Relaxed crystal structures

Nb2InC (R-3m), relaxed in r2SCAN:
{"group": "R-3m", "cell": {"a": 3.166, "c": 45.108}, "sites": [["Nb", "6c", 0, 0, 0.1388], ["Nb", "6c", 0, 0, 0.2486], ["In", "6c", 0, 0, 0.0314], ["C", "6c", 0, 0, 0.4451]]}

Nb2InC (R-3m), relaxed in PBEsol:
{"group": "R-3m", "cell": {"a": 3.143, "c": 44.775}, "sites": [["Nb", "6c", 0, 0, 0.1388], ["Nb", "6c", 0, 0, 0.2485], ["In", "6c", 0, 0, 0.0315], ["C", "6c", 0, 0, 0.4451]]}

Nb2SnC (P-3m1), relaxed in r2SCAN:
{"group": "P-3m1", "cell": {"a": 3.164, "c": 15.726}, "sites": [["Nb", "2d", "1/3", "2/3", 0.0796], ["C", "2c", 0, 0, 0.1571], ["Nb", "2d", "2/3", "1/3", 0.2348], ["Sn", "2d", "1/3", "2/3", 0.3924]]}

Nb2SnC (R-3m), relaxed in r2SCAN:
{"group": "R-3m", "cell": {"a": 3.212, "c": 44.21}, "sites": [["Nb", "6c", 0, 0, 0.1387], ["Nb", "6c", 0, 0, 0.2487], ["Sn", "6c", 0, 0, 0.033], ["C", "6c", 0, 0, 0.4454]]}

Nb2AuC (P-3m1), relaxed in r2SCAN:
{"group": "P-3m1", "cell": {"a": 3.15, "c": 14.053}, "sites": [["Nb", "2d", "1/3", "2/3", 0.0902], ["C", "2c", 0, 0, 0.1769], ["Nb", "2d", "2/3", "1/3", 0.2632], ["Au", "2d", "1/3", "2/3", 0.4192]]}

Nb2HgC (P-3m1), relaxed in r2SCAN:
{"group": "P-3m1", "cell": {"a": 3.164, "c": 14.612}, "sites": [["Nb", "2d", "1/3", "2/3", 0.0868], ["C", "2c", 0, 0, 0.1699], ["Nb", "2d", "2/3", "1/3", 0.2519], ["Hg", "2d", "1/3", "2/3", 0.4146]]}

Nb2TlC (R-3m), relaxed in r2SCAN:
{"group": "R-3m", "cell": {"a": 3.188, "c": 45.391}, "sites": [["Nb", "6c", 0, 0, 0.139], ["Nb", "6c", 0, 0, 0.2474], ["Tl", "6c", 0, 0, 0.032], ["C", "6c", 0, 0, 0.4457]]}

Nb2AgC (P-3m1), relaxed in r2SCAN:
{"group": "P-3m1", "cell": {"a": 3.117, "c": 14.45}, "sites": [["Nb", "2d", "1/3", "2/3", 0.0879], ["C", "2c", 0, 0, 0.1733], ["Nb", "2d", "2/3", "1/3", 0.2578], ["Ag", "2d", "1/3", "2/3", 0.4211]]}

Nb2AuC (R-3m), relaxed in r2SCAN:
{"group": "R-3m", "cell": {"a": 3.122, "c": 42.688}, "sites": [["Nb", "6c", 0, 0, 0.1373], ["Nb", "6c", 0, 0, 0.2541], ["Au", "6c", 0, 0, 0.3606], ["C", "6c", 0, 0, 0.4416]]}

Nb2Au2C (P-3m1), relaxed in r2SCAN:
{"group": "P-3m1", "cell": {"a": 3.117, "c": 18.527}, "sites": [["Nb", "2d", "2/3", "1/3", 0.0677], ["C", "2c", 0, 0, 0.1345], ["Nb", "2d", "1/3", "2/3", 0.202], ["Au", "2c", 0, 0, 0.3209], ["Au", "2d", "2/3", "1/3", 0.441]]}

Nb2AuC (Cmcm), relaxed in r2SCAN:
{"group": "Cmcm", "cell": {"a": 3.103, "b": 16.91, "c": 4.476}, "sites": [["Nb", "4c", 0, 0.1093, 0.25], ["Nb", "4c", 0, 0.2874, 0.25], ["Au", "4c", 0, 0.4547, 0.25], ["C", "4c", 0, 0.6984, 0.25]]}

Nb2InC (Cmcm), relaxed in r2SCAN:
{"group": "Cmcm", "cell": {"a": 3.095, "b": 17.57, "c": 4.612}, "sites": [["Nb", "4c", 0, 0.1187, 0.25], ["Nb", "4c", 0, 0.2887, 0.25], ["In", "4c", 0, 0.4533, 0.25], ["C", "4c", 0, 0.7037, 0.25]]}
